Relaxed surfaces of AlGaSb2 (I-42d)

Miller indices refer to the conventional cell with roughly a = 6.1 Å, c = 12.2 Å. A slab's termination, or an adsorbate's site, needn't be the most stable one. Unless it was free, the lattice is the bulk crystal's, which may come from another functional.

A (110) slab (6 Al, 6 Ga and 12 Sb atoms), relaxed in r2SCAN+rVV10:
24
Lattice="7.499 0 0 -2.47 7.0806 0 0 0 25.1568" pbc="T T F"
Sb -0.081 2.709 6.884
Sb 2.464 6.253 6.855
Ga 7.211 0.205 7.663
Al 2.221 3.752 7.681
Ga -1.129 3.469 9.221
Al 1.394 6.994 9.2
Sb 3.867 2.583 9.375
Sb -1.126 6.121 9.351
Sb 0.089 2.613 11.437
Sb 2.595 6.133 11.445
Ga 2.595 3.479 11.545
Al -2.388 7.026 11.536
Al -1.153 3.485 13.621
Ga 1.36 7.019 13.612
Sb 3.83 2.592 13.712
Sb -1.146 6.153 13.72
Sb 0.109 2.581 15.805
Sb 2.632 6.123 15.782
Ga -2.364 7.009 15.936
Al 2.629 3.454 15.957
Al 3.456 0.211 17.476
Ga 5.976 3.745 17.494
Sb 3.699 2.712 18.301
Sb -1.316 6.25 18.273

A (102) slab (10 Al, 10 Ga and 20 Sb atoms), relaxed in r2SCAN+rVV10:
40
Lattice="6.1411 0 0 0 17.3311 0 0 0 22.9662" pbc="T T F"
Sb 4.529 2.16 6.883
Sb 4.549 6.477 6.892
Sb 4.508 10.797 6.902
Sb 4.487 15.146 6.893
Ga 5.804 4.311 7.676
Ga 5.807 8.649 7.666
Al 5.794 12.983 7.65
Al 5.789 17.306 7.662
Al 3.238 2.138 9.234
Al 3.23 6.478 9.232
Ga 3.228 10.817 9.249
Sb 1.682 4.307 9.337
Sb 1.688 8.656 9.326
Sb 1.69 12.981 9.315
Ga 3.235 15.144 9.257
Sb 1.684 17.298 9.327
Sb 4.712 2.147 11.483
Ga 0.118 4.311 11.488
Sb 4.706 6.47 11.48
Al 0.12 8.646 11.489
Sb 4.695 10.813 11.483
Al 0.12 12.98 11.477
Sb 4.706 15.155 11.487
Ga 0.118 17.315 11.478
Sb 1.684 4.327 13.639
Sb 1.688 12.969 13.64
Sb 1.682 17.318 13.629
Al 3.238 2.157 13.732
Ga 3.235 6.481 13.71
Sb 1.69 8.645 13.651
Ga 3.228 10.808 13.717
Al 3.23 15.148 13.734
Al 5.789 4.319 15.304
Al 5.794 8.643 15.316
Ga 5.807 12.976 15.3
Ga 5.804 17.314 15.29
Sb 4.529 2.134 16.084
Sb 4.487 6.479 16.073
Sb 4.508 10.828 16.064
Sb 4.549 15.148 16.074

A (211) slab (8 Al, 8 Ga and 16 Sb atoms), relaxed in r2SCAN+rVV10 with the first 12 atoms held:
32
Lattice="7.499 0 0 -0.0446 11.4743 0 0 0 24.6764" pbc="T T F"
Ga 1.235 2.455 10.49
Sb 6.237 3.271 10.812
Ga 7.454 9.831 11.159
Sb 4.957 10.638 11.501
Al 6.219 5.732 11.829
Sb 3.71 6.555 12.177
Al 4.984 1.634 12.499
Sb 2.475 2.465 12.828
Ga 3.705 9.009 13.169
Sb 1.208 9.825 13.491
Ga 2.47 4.911 13.839
Sb 7.472 5.718 14.18
Sb 4.727 0.832 7.196
Sb 3.477 8.134 7.87
Al 6.684 10.88 8.036
Ga 5.974 8.473 8.367
Sb 2.247 4.065 8.62
Ga 4.529 2.846 8.834
Al 3.706 10.55 9.032
Sb 1.288 0.003 9.541
Al 2.557 6.476 9.745
Sb 0.02 7.344 10.175
Al 1.309 0.76 14.609
Sb 6.208 1.647 14.929
Al 0.183 8.193 15.261
Ga 5.722 4.21 15.44
Sb 5.141 8.951 15.451
Ga 4.485 11.4 16.031
Sb 3.371 4.778 16.404
Al 3.333 7.434 16.558
Sb 2.206 0.186 17.126
Sb 1.386 8.872 17.58

A (101) slab (12 Al, 12 Ga and 24 Sb atoms), relaxed in r2SCAN+rVV10:
48
Lattice="6.1411 0 0 0 13.6832 0 0 0 30.7436" pbc="T T F"
Sb 2.171 10.861 7.342
Sb 1.596 6.132 8.147
Ga 2.818 8.503 8.394
Sb 4.289 12.719 8.384
Ga 4.789 1.907 8.542
Al 0.158 11.056 9.186
Al 2.948 4.067 9.313
Sb 1.339 1.931 9.72
Sb 4.898 8.871 9.931
Al 0.229 6.684 10.413
Al 3.021 13.632 10.583
Sb 4.705 4.717 11.222
Sb 1.548 11.598 11.387
Ga 0.086 2.668 11.946
Ga 3.189 9.551 11.923
Sb 4.645 0.651 12.619
Sb 1.641 7.469 12.556
Ga 3.161 5.436 13.267
Ga 0.01 12.283 13.398
Sb 1.618 3.394 13.974
Sb 4.633 10.226 14.037
Al 0.062 8.158 14.617
Al 3.138 1.333 14.7
Sb 4.659 6.099 15.33
Sb 1.588 12.974 15.413
Al 0.067 4.057 16.043
Al 3.132 10.915 16.127
Sb 1.563 8.848 16.707
Sb 4.689 1.996 16.769
Ga 3.08 6.79 17.345
Ga 0.091 13.637 17.477
Sb 1.575 4.739 18.125
Sb 4.711 11.605 18.188
Ga 3.157 2.722 18.797
Ga 0.119 9.522 18.82
Sb 4.619 7.475 19.357
Sb 1.634 0.673 19.522
Al 6.092 5.441 20.161
Al 3.3 12.389 20.33
Sb 1.828 10.202 20.812
Sb 4.409 3.459 21.024
Al 6.019 1.323 21.431
Al 3.228 8.017 21.558
Ga 1.718 3.483 22.202
Ga 5.888 10.571 22.349
Sb 1.218 6.354 22.36
Sb 4.667 12.942 22.597
Sb 5.241 8.213 23.402
